Relaxed structures from a DFT study of these cases:
- tricarbonyl(1,3-cyclohexadiene)ruthenium adsorbed on a full inhibitor layer of acetic acid (bound by AcOH + OH* → C2H3O2* + H2O; 0.7 per nm²) on methylated amorphous SiO2 (a model of SiOCH), with 2.8 Si-CH3 and 1.4 OH per nm²
- the reaction Ru(chd)(CO)3 → Ru(chd)(CO)2* + CO (Ru(chd)(CO)3 = tricarbonyl(1,3-cyclohexadiene)ruthenium) at a full inhibitor layer of acetic acid (bound by AcOH + OH* → C2H3O2* + H2O; 0.7 per nm²) on methylated amorphous SiO2 (a model of SiOCH), with 2.8 Si-CH3 and 1.4 OH per nm²
- the reaction [C2H3O2]* + Ru(chd)(CO)3 → [C2H3O2]Ru(chd)(CO)2* + CO (Ru(chd)(CO)3 = tricarbonyl(1,3-cyclohexadiene)ruthenium) at a full inhibitor layer of acetic acid (bound by AcOH + OH* → C2H3O2* + H2O; 0.7 per nm²) on methylated amorphous SiO2 (a model of SiOCH), with 2.8 Si-CH3 and 1.4 OH per nm²
- the reaction O-H* + Ru(chd)(CO)3 → O-Ru(CO)3(chd·H)* (Ru(chd)(CO)3 = tricarbonyl(1,3-cyclohexadiene)ruthenium) at a full inhibitor layer of acetic acid (bound by AcOH + OH* → C2H3O2* + H2O; 0.7 per nm²) on methylated amorphous SiO2 (a model of SiOCH), with 2.8 Si-CH3 and 1.4 OH per nm²

They can include metastable forms and reference structures, such as a clean host or a free molecule. Learned potentials proposed many of the starting structures, and made any amorphous part.

A slab (C15H30O60RuSi29), relaxed in r2SCAN+rVV10 with the first 34 atoms held:
135
Lattice="12.0481 0 0 -0.1842 12.0409 0 0 0 27.5" pbc="T T F"
H 6.495 8.504 6
H 1.397 2.37 6.221
H 5.891 4.253 6.189
H 11.44 11.547 6.235
O 0.269 11.591 6.618
O 0.771 2.226 6.933
O 8.161 3.645 7.092
H 10.633 4.226 7.212
Si 6.606 3.958 7.436
Si 6.571 8.685 7.449
Si 0.771 0.764 7.654
O 7.192 10.182 7.743
H 2.94 4.14 7.884
Si 9.444 3.98 8.027
O 5.941 2.668 8.148
O 7.549 7.546 8.092
O 5.076 8.57 8.086
O 2.237 0.405 8.21
O 6.488 5.182 8.481
O 9.145 0.083 8.704
O 11.695 0.874 8.784
O 9.067 5.368 8.81
O 3.884 10.753 8.875
O 9.703 2.679 8.951
Si 7.654 6.183 8.968
Si 7.948 10.878 9
Si 3.326 0.06 9.347
Si 10.2 1.178 9.301
Si 4.285 9.267 9.312
O 8.806 9.659 9.647
O 2.968 8.441 9.835
O 6.863 11.426 10.101
O 5.329 9.28 10.562
O 2.308 11.819 10.685
Si 3.015 4.296 9.331
O 3.01 5.892 9.467
O 4.475 1.163 9.66
Si 5.366 2.514 9.668
O 4.384 3.745 9.991
O 1.802 3.596 10.153
O 7.307 6.459 10.517
Si 2.851 7.023 10.579
O 6.542 2.627 10.803
O 10.327 1.091 10.905
Si 9.201 9.481 11.214
O 1.41 6.789 11.292
O 10.674 10.03 11.49
O 11.73 3.265 11.554
O 4.139 7.029 11.579
Si 1.305 3.311 11.671
O 9.021 7.965 11.716
Si 7.088 11.464 11.715
Si 10.473 2.333 11.931
O 9.043 3.15 11.886
Si 4.972 8.398 11.919
Si 7.576 2.409 12.034
Si 7.679 7.088 11.951
Si 2.005 0.287 12.136
O 7.935 0.844 12.06
O 8.169 10.346 12.098
O 1.962 1.923 12.218
O 0.316 11.813 12.309
O 6.412 7.958 12.517
O 1.699 4.57 12.646
O 5.862 11.27 12.748
Si 1.166 6.116 12.755
Si 11.441 10.6 12.793
O 3.992 9.234 12.886
O 8.014 5.961 13.034
O 2.775 11.607 13.22
O 0.252 9.333 13.298
O 10.773 1.809 13.424
O 11.708 6.114 13.364
O 7.055 2.758 13.53
H 9.204 3.882 13.721
O 1.937 7.165 13.744
O 10.391 11.233 13.887
Si 3.351 10.284 13.953
Si 1.135 8.471 14.35
Si 5.954 11.249 14.414
Si 10.278 0.685 14.467
O 9.174 4.263 14.61
Si 8.513 5.759 14.572
H 7.041 9.114 14.701
H 8.264 10.372 14.746
O 8.746 1.006 14.811
O 6.203 0.731 14.934
Si 7.352 1.871 14.905
Si 11.314 6.464 14.943
O 2.26 9.499 14.865
O 9.724 6.788 14.965
O 4.524 10.709 14.958
C 7.254 10.124 15.059
O 1.015 0.16 15.263
H 6.225 5.503 15.415
O 0.077 7.833 15.398
C 7.117 6.047 15.728
H 6.882 7.113 15.735
H 11.408 4.15 15.76
O 11.048 0.898 15.92
H 0.887 5.018 16.046
H 4.58 8.084 15.979
C 0.307 0.614 16.128
C 11.845 5.101 16.063
H 7.215 10.115 16.152
H 3.572 5.791 16.418
C 7.228 2.779 16.49
H 6.329 3.394 16.531
H 8.094 3.401 16.696
H 7.358 5.763 16.752
C 3.887 7.917 16.795
C 3.322 6.644 17.038
H 11.547 5.31 17.093
H 7.141 2.029 17.28
C 0.739 0.938 17.52
H 1.558 9.561 17.513
H 1.776 0.652 17.663
H 0.616 2.01 17.691
H 4.115 9.853 17.677
C 3.574 8.917 17.771
H 0.632 7.512 17.982
H 0.096 0.426 18.236
C 2.53 6.552 18.23
C 2.151 9.037 18.273
H 2.225 5.552 18.528
O 7.368 8.469 18.496
C 1.548 7.655 18.566
C 6.341 7.967 18.599
Ru 4.6 7.195 18.739
C 5.272 5.435 19.07
H 2.136 9.662 19.168
O 5.649 4.368 19.26
H 1.266 7.572 19.618
C 4.181 7.718 20.526
O 3.861 8.058 21.572

A slab (C15H30O60RuSi29), relaxed in r2SCAN+rVV10 with the first 34 atoms held:
135
Lattice="12.0481 0 0 -0.1842 12.0409 0 0 0 27.5" pbc="T T F"
H 6.495 8.504 6
H 1.397 2.37 6.221
H 5.891 4.253 6.189
H 11.44 11.547 6.235
O 0.269 11.591 6.618
O 0.771 2.226 6.933
O 8.161 3.645 7.092
H 10.633 4.226 7.212
Si 6.606 3.958 7.436
Si 6.571 8.685 7.449
Si 0.771 0.764 7.654
O 7.192 10.182 7.743
H 2.94 4.14 7.884
Si 9.444 3.98 8.027
O 5.941 2.668 8.148
O 7.549 7.546 8.092
O 5.076 8.57 8.086
O 2.237 0.405 8.21
O 6.488 5.182 8.481
O 9.145 0.083 8.704
O 11.695 0.874 8.784
O 9.067 5.368 8.81
O 3.884 10.753 8.875
O 9.703 2.679 8.951
Si 7.654 6.183 8.968
Si 7.948 10.878 9
Si 3.326 0.06 9.347
Si 10.2 1.178 9.301
Si 4.285 9.267 9.312
O 8.806 9.659 9.647
O 2.968 8.441 9.835
O 6.863 11.426 10.101
O 5.329 9.28 10.562
O 2.308 11.819 10.685
Si 3.015 4.296 9.332
O 3.005 5.891 9.469
O 4.474 1.164 9.659
Si 5.366 2.514 9.668
O 4.386 3.747 9.989
O 1.806 3.592 10.154
O 7.301 6.464 10.513
Si 2.852 7.023 10.579
O 6.54 2.625 10.804
O 10.322 1.088 10.904
Si 9.198 9.482 11.216
O 1.413 6.797 11.296
O 11.733 3.259 11.546
O 10.669 10.034 11.501
O 4.141 7.028 11.577
Si 1.307 3.306 11.671
O 9.02 7.965 11.716
Si 7.085 11.464 11.716
Si 10.471 2.335 11.923
O 9.041 3.152 11.876
Si 7.676 7.088 11.946
Si 4.973 8.397 11.92
Si 7.576 2.408 12.033
Si 2.006 0.286 12.138
O 7.932 0.843 12.064
O 8.165 10.345 12.099
O 1.97 1.922 12.22
O 0.308 11.829 12.297
O 6.414 7.959 12.518
O 1.688 4.57 12.645
O 5.857 11.268 12.748
Si 1.159 6.114 12.752
Si 11.442 10.616 12.794
O 3.992 9.225 12.894
O 8.009 5.949 13.016
O 2.76 11.582 13.221
O 11.693 6.121 13.345
O 0.273 9.358 13.292
O 10.763 1.82 13.418
O 7.063 2.758 13.532
H 9.201 3.875 13.719
O 1.923 7.158 13.756
O 10.405 11.245 13.904
Si 3.35 10.271 13.964
Si 1.13 8.478 14.346
Si 5.949 11.249 14.414
Si 10.285 0.701 14.474
O 9.172 4.263 14.605
Si 8.499 5.754 14.557
H 7.031 9.115 14.73
H 8.262 10.369 14.724
O 8.751 1.004 14.825
O 6.205 0.731 14.933
Si 7.354 1.869 14.905
Si 11.292 6.472 14.92
O 2.27 9.476 14.89
O 9.703 6.793 14.951
O 4.523 10.709 14.963
C 7.257 10.131 15.059
O 1.046 0.293 15.21
H 6.227 5.442 15.419
O 0.048 7.845 15.376
O 3.543 3.743 15.634
H 6.809 7.094 15.64
C 7.095 6.041 15.698
H 11.328 4.177 15.782
O 11.073 0.972 15.908
H 0.86 4.964 15.965
C 11.827 5.11 16.041
C 0.364 0.82 16.053
H 4.311 7.222 16.084
H 7.231 10.15 16.152
C 7.226 2.782 16.487
H 6.32 3.387 16.518
C 3.574 4.329 16.62
H 8.084 3.415 16.693
H 7.35 5.825 16.735
H 1.882 7.034 16.67
H 11.599 5.351 17.083
C 4.041 7.281 17.134
C 0.865 1.391 17.339
H 7.144 2.035 17.28
H 0.745 2.477 17.309
C 2.646 7.142 17.427
H 1.913 1.143 17.473
H 4.692 9.249 17.629
H 5.935 8.025 17.794
C 4.876 8.224 17.972
H 0.268 1.03 18.176
Ru 3.669 5.371 18.224
C 5.469 5.036 18.754
C 2.329 7.012 18.799
O 6.548 4.911 19.122
H 1.319 6.799 19.126
C 2.797 4.024 19.267
C 4.54 8.076 19.464
C 3.455 7.04 19.683
O 2.273 3.224 19.901
H 4.201 9.033 19.879
H 5.427 7.793 20.034
H 3.263 6.779 20.719

A slab (C6H22O57Si29), relaxed in r2SCAN+rVV10 with the first 34 atoms held:
114
Lattice="12.0481 0 0 -0.1842 12.0409 0 0 0 25" pbc="T T F"
H 6.495 8.504 6
H 1.397 2.37 6.221
H 5.891 4.253 6.189
H 11.44 11.547 6.235
O 0.269 11.591 6.618
O 0.771 2.226 6.933
O 8.161 3.645 7.092
H 10.633 4.226 7.212
Si 6.606 3.958 7.436
Si 6.571 8.685 7.449
Si 0.771 0.764 7.654
O 7.192 10.182 7.744
H 2.94 4.14 7.884
Si 9.444 3.98 8.027
O 5.941 2.668 8.148
O 7.549 7.546 8.092
O 5.076 8.57 8.086
O 2.237 0.405 8.21
O 6.488 5.182 8.481
O 9.145 0.083 8.704
O 11.695 0.874 8.784
O 9.067 5.368 8.81
O 3.884 10.753 8.875
O 9.703 2.679 8.951
Si 7.654 6.183 8.968
Si 7.948 10.878 9.001
Si 3.326 0.06 9.347
Si 10.2 1.178 9.301
Si 4.285 9.267 9.312
O 8.806 9.659 9.647
O 2.968 8.441 9.835
O 6.863 11.426 10.101
O 5.329 9.28 10.562
O 2.308 11.819 10.685
Si 3.016 4.296 9.331
O 3.009 5.891 9.466
O 4.474 1.163 9.659
Si 5.365 2.514 9.667
O 4.386 3.746 9.991
O 1.806 3.593 10.154
O 7.305 6.457 10.517
Si 2.849 7.022 10.578
O 6.541 2.626 10.801
O 10.323 1.091 10.905
Si 9.199 9.481 11.215
O 1.407 6.789 11.287
O 11.731 3.263 11.547
O 10.672 10.024 11.5
O 4.137 7.028 11.577
Si 1.306 3.308 11.671
O 9.018 7.965 11.717
Si 7.087 11.466 11.715
Si 10.471 2.338 11.925
O 9.041 3.154 11.882
Si 4.969 8.397 11.919
Si 7.576 2.411 12.031
Si 7.675 7.087 11.95
Si 2.003 0.284 12.138
O 7.934 0.846 12.063
O 8.168 10.348 12.099
O 1.964 1.921 12.221
O 0.307 11.821 12.298
O 6.41 7.958 12.516
O 1.69 4.57 12.646
Si 1.157 6.117 12.749
O 5.857 11.274 12.743
Si 11.441 10.608 12.796
O 3.99 9.231 12.887
O 8.011 5.961 13.034
O 2.757 11.587 13.224
O 0.263 9.354 13.315
O 10.768 1.823 13.423
O 11.696 6.117 13.353
O 7.053 2.764 13.526
H 9.193 3.885 13.742
O 1.925 7.164 13.741
O 10.395 11.245 13.894
Si 3.349 10.271 13.963
Si 1.136 8.471 14.359
Si 5.948 11.252 14.408
Si 10.277 0.699 14.466
O 9.149 4.266 14.629
Si 8.499 5.768 14.577
H 7.067 9.131 14.667
O 8.746 1.018 14.816
H 8.269 10.409 14.751
O 6.201 0.735 14.929
Si 7.347 1.875 14.898
Si 11.307 6.465 14.935
O 2.274 9.477 14.89
O 9.716 6.788 14.971
C 7.26 10.136 15.046
O 4.523 10.713 14.956
O 1.026 0.273 15.219
H 6.217 5.495 15.419
O 0.068 7.83 15.395
C 7.094 6.069 15.72
H 6.828 7.128 15.683
H 11.381 4.152 15.76
O 11.044 0.92 15.922
H 0.883 4.992 15.995
C 11.844 5.096 16.045
C 0.318 0.693 16.099
H 7.202 10.108 16.137
C 7.212 2.783 16.485
H 6.322 3.412 16.505
H 8.085 3.392 16.702
H 7.337 5.825 16.754
H 11.581 5.318 17.082
H 7.1 2.031 17.269
C 0.77 1.039 17.48
H 1.788 0.696 17.632
H 0.724 2.124 17.599
H 0.096 0.606 18.219

A slab (C14H30O59RuSi29), relaxed in r2SCAN+rVV10 with the first 34 atoms held:
133
Lattice="12.0481 0 0 -0.1842 12.0409 0 0 0 27.5" pbc="T T F"
H 6.495 8.504 6
H 1.397 2.37 6.221
H 5.891 4.253 6.189
H 11.44 11.547 6.235
O 0.269 11.591 6.618
O 0.771 2.226 6.933
O 8.161 3.645 7.092
H 10.633 4.226 7.212
Si 6.606 3.958 7.436
Si 6.571 8.685 7.449
Si 0.771 0.764 7.654
O 7.192 10.182 7.743
H 2.94 4.14 7.884
Si 9.444 3.98 8.027
O 5.941 2.668 8.148
O 7.549 7.546 8.092
O 5.076 8.57 8.086
O 2.237 0.405 8.21
O 6.488 5.182 8.481
O 9.145 0.083 8.704
O 11.695 0.874 8.784
O 9.067 5.368 8.81
O 3.884 10.753 8.875
O 9.703 2.679 8.951
Si 7.654 6.183 8.968
Si 7.948 10.878 9
Si 3.326 0.06 9.347
Si 10.2 1.178 9.301
Si 4.285 9.267 9.312
O 8.806 9.659 9.647
O 2.968 8.441 9.835
O 6.863 11.426 10.101
O 5.329 9.28 10.562
O 2.308 11.819 10.685
Si 3.017 4.296 9.327
O 3.028 5.893 9.448
O 4.475 1.161 9.657
Si 5.363 2.512 9.666
O 4.381 3.742 9.991
O 1.799 3.605 10.144
O 7.301 6.458 10.515
Si 2.861 7.017 10.563
O 6.531 2.623 10.805
O 10.32 1.091 10.905
Si 9.187 9.478 11.221
O 1.412 6.782 11.256
O 11.72 3.27 11.526
O 10.654 10.027 11.536
O 4.141 7.023 11.571
Si 1.294 3.306 11.657
O 9.009 7.962 11.719
Si 7.079 11.469 11.716
Si 10.455 2.352 11.909
O 9.025 3.164 11.856
Si 4.97 8.394 11.916
Si 7.568 2.412 12.033
Si 7.668 7.082 11.952
Si 1.997 0.282 12.139
O 7.929 0.847 12.065
O 8.156 10.347 12.101
O 1.953 1.918 12.198
O 0.309 11.801 12.304
O 6.408 7.96 12.518
O 1.677 4.568 12.635
Si 1.154 6.115 12.713
O 5.847 11.276 12.742
Si 11.423 10.616 12.826
O 3.981 9.224 12.88
O 7.989 5.95 13.033
O 2.74 11.576 13.234
O 11.685 6.152 13.289
O 10.739 1.856 13.41
O 0.21 9.348 13.381
O 7.057 2.766 13.531
H 9.177 3.879 13.74
O 1.924 7.161 13.709
O 10.426 11.29 13.945
Si 3.351 10.264 13.959
Si 1.139 8.448 14.353
Si 5.944 11.258 14.41
Si 10.282 0.754 14.49
O 9.147 4.266 14.625
Si 8.481 5.762 14.578
H 7.054 9.134 14.725
H 8.26 10.413 14.691
O 8.739 1.018 14.83
O 6.192 0.742 14.925
Si 7.34 1.881 14.911
Si 11.289 6.389 14.884
O 9.719 6.779 14.928
O 2.268 9.464 14.886
C 7.266 10.155 15.046
O 4.52 10.707 14.954
O 1.082 0.881 15.096
H 11.696 4.023 15.268
O 0.094 7.74 15.398
H 6.22 5.487 15.469
C 7.1 6.071 15.741
H 6.827 7.128 15.698
O 11.056 1.076 15.918
C 11.841 4.927 15.861
C 0.355 1.17 16.015
H 0.852 5.024 16.112
H 7.26 10.18 16.139
H 10.003 10.009 16.242
H 0.363 10.636 16.231
C 7.2 2.784 16.498
H 6.268 3.346 16.554
H 8.034 3.45 16.696
H 11.279 4.819 16.789
H 7.376 5.847 16.771
C 10.534 9.996 17.189
C -0.138 10.357 17.152
H 7.167 2.023 17.283
H 1.876 1.64 17.422
C 0.793 1.662 17.353
H 0.43 2.682 17.492
Ru 11.813 8.229 17.684
H 0.343 1.048 18.134
C 10.349 7.124 18.066
C 1.076 7.05 18.333
C 0.619 10.116 18.319
O 9.42 6.53 18.415
H 8.805 9.714 18.417
H 1.685 10.301 18.362
C 9.714 10.32 18.421
H 9.389 11.368 18.374
O 1.86 6.327 18.774
C 11.889 9.489 19.376
C 10.526 10.065 19.704
H 0.402 9.14 20.239
H 10.652 10.991 20.278
H 9.997 9.369 20.359

A slab (C6H22O57Si29), relaxed in r2SCAN+rVV10 with the first 34 atoms held:
114
Lattice="12.0481 0 0 -0.1842 12.0409 0 0 0 25" pbc="T T F"
H 6.495 8.504 6
H 1.397 2.37 6.221
H 5.891 4.253 6.189
H 11.44 11.547 6.235
O 0.269 11.591 6.618
O 0.771 2.226 6.933
O 8.161 3.645 7.092
H 10.633 4.226 7.212
Si 6.606 3.958 7.436
Si 6.571 8.685 7.449
Si 0.771 0.764 7.654
O 7.192 10.182 7.744
H 2.94 4.14 7.884
Si 9.444 3.98 8.027
O 5.941 2.668 8.148
O 7.549 7.546 8.092
O 5.076 8.57 8.086
O 2.237 0.405 8.21
O 6.488 5.182 8.481
O 9.145 0.083 8.704
O 11.695 0.874 8.784
O 9.067 5.368 8.81
O 3.884 10.753 8.875
O 9.703 2.679 8.951
Si 7.654 6.183 8.968
Si 7.948 10.878 9.001
Si 3.326 0.06 9.347
Si 10.2 1.178 9.301
Si 4.285 9.267 9.312
O 8.806 9.659 9.647
O 2.968 8.441 9.835
O 6.863 11.426 10.101
O 5.329 9.28 10.562
O 2.308 11.819 10.685
Si 3.013 4.296 9.332
O 3.005 5.891 9.468
O 4.475 1.164 9.66
Si 5.365 2.515 9.667
O 4.384 3.747 9.99
O 1.804 3.593 10.154
O 7.305 6.458 10.516
Si 2.849 7.023 10.579
O 6.54 2.629 10.803
O 10.322 1.09 10.905
Si 9.199 9.48 11.215
O 1.408 6.794 11.293
O 10.675 10.02 11.496
O 11.731 3.261 11.55
O 4.138 7.029 11.578
Si 1.305 3.308 11.671
O 9.016 7.965 11.718
Si 7.088 11.466 11.714
Si 10.471 2.335 11.926
O 9.042 3.154 11.879
Si 4.969 8.398 11.919
Si 7.576 2.413 12.031
Si 7.673 7.088 11.95
Si 2.003 0.285 12.137
O 7.931 0.847 12.061
O 8.173 10.352 12.098
O 1.966 1.922 12.219
O 0.307 11.821 12.293
O 6.41 7.96 12.517
O 1.689 4.571 12.645
O 5.859 11.27 12.743
Si 1.159 6.118 12.752
Si 11.446 10.604 12.789
O 3.987 9.231 12.887
O 8.005 5.959 13.033
O 2.756 11.586 13.224
O 0.274 9.352 13.302
O 10.764 1.816 13.422
O 11.696 6.119 13.355
O 7.059 2.764 13.53
H 9.206 3.886 13.729
O 1.927 7.162 13.748
O 10.407 11.237 13.896
Si 3.349 10.272 13.963
Si 1.137 8.472 14.357
Si 5.948 11.252 14.408
Si 10.278 0.689 14.465
O 9.166 4.266 14.617
Si 8.501 5.762 14.573
H 7.023 9.12 14.738
H 8.261 10.366 14.696
O 8.743 0.998 14.809
O 6.197 0.737 14.926
Si 7.352 1.868 14.897
Si 11.303 6.472 14.934
O 2.271 9.482 14.892
O 9.711 6.793 14.964
O 4.523 10.713 14.956
C 7.26 10.139 15.051
O 1.049 0.394 15.198
H 6.231 5.446 15.432
O 0.061 7.84 15.39
H 11.416 4.154 15.736
C 7.098 6.04 15.724
H 6.811 7.093 15.688
O 11.039 0.916 15.923
C 0.325 0.761 16.089
H 0.879 5.037 16.05
C 11.836 5.108 16.052
H 7.252 10.171 16.143
C 7.236 2.761 16.494
H 6.304 3.321 16.57
H 8.074 3.427 16.674
H 7.355 5.803 16.757
H 11.519 5.308 17.077
H 7.223 1.996 17.274
C 0.762 1.102 17.476
H 1.837 0.979 17.567
H 0.475 2.131 17.698
H 0.242 0.463 18.191

A slab (C15H30O60RuSi29), relaxed in r2SCAN+rVV10 with the first 34 atoms held:
135
Lattice="12.0481 0 0 -0.1842 12.0409 0 0 0 27.5" pbc="T T F"
H 6.495 8.504 6
H 1.397 2.37 6.221
H 5.891 4.253 6.189
H 11.44 11.547 6.235
O 0.269 11.591 6.618
O 0.771 2.226 6.933
O 8.161 3.645 7.092
H 10.633 4.226 7.212
Si 6.606 3.958 7.436
Si 6.571 8.685 7.449
Si 0.771 0.764 7.654
O 7.192 10.182 7.743
H 2.94 4.14 7.884
Si 9.444 3.98 8.027
O 5.941 2.668 8.148
O 7.549 7.546 8.092
O 5.076 8.57 8.086
O 2.237 0.405 8.21
O 6.488 5.182 8.481
O 9.145 0.083 8.704
O 11.695 0.874 8.784
O 9.067 5.368 8.81
O 3.884 10.753 8.875
O 9.703 2.679 8.951
Si 7.654 6.183 8.968
Si 7.948 10.878 9
Si 3.326 0.06 9.347
Si 10.2 1.178 9.301
Si 4.285 9.267 9.312
O 8.806 9.659 9.647
O 2.968 8.441 9.835
O 6.863 11.426 10.101
O 5.329 9.28 10.562
O 2.308 11.819 10.685
Si 3.031 4.311 9.32
O 3.126 5.907 9.385
Si 5.353 2.506 9.65
O 4.474 1.154 9.653
O 4.372 3.725 9.998
O 1.802 3.688 10.172
Si 2.889 7.001 10.516
O 7.378 6.351 10.567
O 6.541 2.614 10.746
O 10.296 1.076 10.909
O 1.409 6.75 11.109
Si 9.187 9.452 11.221
O 11.696 3.255 11.473
O 10.661 10.004 11.526
O 4.132 7.013 11.565
O 9.016 3.185 11.732
Si 1.256 3.349 11.661
O 9.001 7.939 11.732
Si 7.094 11.472 11.714
Si 10.421 2.373 11.88
Si 4.968 8.383 11.9
Si 7.575 2.464 11.968
Si 7.694 7.008 12.016
Si 1.972 0.304 12.127
O 7.869 0.878 12.115
O 8.182 10.361 12.095
O 1.934 1.954 12.196
O 0.268 11.86 12.291
O 6.416 7.937 12.439
Si 1.052 6.222 12.59
O 1.503 4.641 12.653
O 5.87 11.195 12.732
Si 11.359 10.686 12.814
O 3.991 9.218 12.878
O 11.553 6.496 13.003
O 2.709 11.575 13.222
O 7.96 6.025 13.292
O 10.678 1.925 13.411
O 7.044 2.944 13.42
O 0.159 9.484 13.471
O 1.863 7.243 13.574
O 10.26 11.374 13.835
Si 3.338 10.259 13.941
H 10.881 4.282 14.322
Si 1.098 8.483 14.333
Si 10.134 0.816 14.439
Si 5.912 11.34 14.382
Si 11.076 6.651 14.588
H 6.465 8.306 14.565
O 6.041 0.877 14.692
O 9.613 7.331 14.741
H 8.012 9.991 14.679
O 8.636 1.264 14.846
Si 7.171 2.027 14.771
Si 8.176 6.514 14.894
O 2.277 9.444 14.88
O 4.518 10.72 14.931
H 5.81 6.763 15.033
C 11.24 4.903 15.146
O 0.911 0.396 15.196
C 6.62 7.474 15.235
H 0.243 4.645 15.308
O 0.078 7.703 15.337
C 7.313 10.554 15.296
H 7.877 11.313 15.834
O 10.891 0.88 15.924
H 10.653 4.648 16.011
H 6.886 9.882 16.036
C 0.127 0.49 16.104
H 5.648 3.204 16.139
O 8.419 5.503 16.139
C 6.71 2.974 16.257
H 6.501 7.824 16.255
H 7.269 3.899 16.364
H 9.254 3.633 16.88
H 6.817 2.349 17.145
C 0.427 0.172 17.535
H 11.627 3.317 17.453
O 5.066 5.626 17.48
H 11.2 5.72 17.515
O 8.929 8.886 17.577
H 1.495 0.03 17.666
C 6.174 5.772 17.691
C 8.532 7.837 17.774
H 11.764 11.292 17.797
H 9.399 2.2 17.862
C 9.508 3.288 17.885
H 0.052 0.958 18.19
C 10.95 3.669 18.233
Ru 8.016 6.055 18.272
C 11.129 5.173 18.454
C 8.558 3.844 18.917
H 0.03 5.354 18.969
H 7.715 3.234 19.223
H 11.224 3.159 19.163
C 10.021 5.717 19.325
C 9.036 4.812 19.809
C 7.325 6.739 19.835
H 10.287 6.544 19.975
H 8.569 4.947 20.779
O 6.85 7.202 20.772

A slab (C6H22O57Si29), relaxed in r2SCAN+rVV10 with the first 34 atoms held:
114
Lattice="12.0481 0 0 -0.1842 12.0409 0 0 0 25" pbc="T T F"
H 6.495 8.504 6
H 1.397 2.37 6.221
H 5.891 4.253 6.189
H 11.44 11.547 6.235
O 0.269 11.591 6.618
O 0.771 2.226 6.933
O 8.161 3.645 7.092
H 10.633 4.226 7.212
Si 6.606 3.958 7.436
Si 6.571 8.685 7.449
Si 0.771 0.764 7.654
O 7.192 10.182 7.744
H 2.94 4.14 7.884
Si 9.444 3.98 8.027
O 5.941 2.668 8.148
O 7.549 7.546 8.092
O 5.076 8.57 8.086
O 2.237 0.405 8.21
O 6.488 5.182 8.481
O 9.145 0.083 8.704
O 11.695 0.874 8.784
O 9.067 5.368 8.81
O 3.884 10.753 8.875
O 9.703 2.679 8.951
Si 7.654 6.183 8.968
Si 7.948 10.878 9.001
Si 3.326 0.06 9.347
Si 10.2 1.178 9.301
Si 4.285 9.267 9.312
O 8.806 9.659 9.647
O 2.968 8.441 9.835
O 6.863 11.426 10.101
O 5.329 9.28 10.562
O 2.308 11.819 10.685
Si 3.009 4.296 9.33
O 2.998 5.891 9.468
O 4.471 1.165 9.664
Si 5.363 2.518 9.667
O 4.38 3.748 9.988
O 1.8 3.585 10.147
O 7.31 6.464 10.517
Si 2.845 7.023 10.58
O 6.539 2.642 10.796
O 10.327 1.089 10.905
Si 9.193 9.49 11.22
O 1.403 6.794 11.29
O 11.731 3.256 11.549
O 10.662 10.051 11.517
O 4.136 7.027 11.576
Si 1.303 3.311 11.666
O 9.018 7.975 11.721
Si 7.083 11.476 11.715
Si 10.467 2.334 11.929
O 9.042 3.157 11.877
Si 4.971 8.394 11.914
O 7.927 0.858 12.04
Si 7.571 2.422 12.028
Si 7.678 7.091 11.954
Si 2.007 0.29 12.131
O 8.165 10.359 12.103
O 1.971 1.924 12.219
O 0.314 11.837 12.346
O 6.41 7.963 12.516
O 1.695 4.572 12.635
O 5.853 11.285 12.744
Si 1.157 6.115 12.752
Si 11.436 10.614 12.815
O 3.98 9.243 12.862
O 8.008 5.966 13.037
O 0.274 9.362 13.31
O 2.73 11.601 13.259
O 10.764 1.813 13.421
O 11.701 6.115 13.362
O 7.04 2.771 13.518
H 9.21 3.901 13.715
O 1.935 7.164 13.734
Si 3.357 10.264 13.954
O 10.447 11.262 13.956
Si 1.138 8.462 14.352
Si 5.946 11.271 14.412
Si 10.263 0.723 14.501
O 9.158 4.265 14.609
Si 8.504 5.764 14.579
H 7.027 9.141 14.728
H 8.26 10.395 14.729
O 8.702 0.981 14.752
O 6.166 0.757 14.923
Si 7.334 1.879 14.891
O 2.277 9.475 14.881
O 4.521 10.713 14.95
Si 11.309 6.458 14.95
O 9.719 6.792 14.962
C 7.254 10.157 15.059
H 1.055 11.951 15.129
H 6.227 5.478 15.433
O 0.066 7.84 15.387
C 7.106 6.049 15.732
H 6.839 7.108 15.714
H 11.395 4.152 15.813
O 10.957 1.054 15.932
H 0.883 5.003 16.038
C 11.844 5.109 16.073
H 7.223 10.173 16.151
C 0.771 11.852 16.178
H 0.204 10.924 16.276
C 7.257 2.768 16.489
C 0.112 0.977 16.577
H 6.369 3.396 16.559
H 8.141 3.367 16.685
H 7.358 5.791 16.761
H 1.671 11.81 16.786
H 11.578 5.338 17.107
H 7.176 2.002 17.264
O 0.392 1.795 17.402
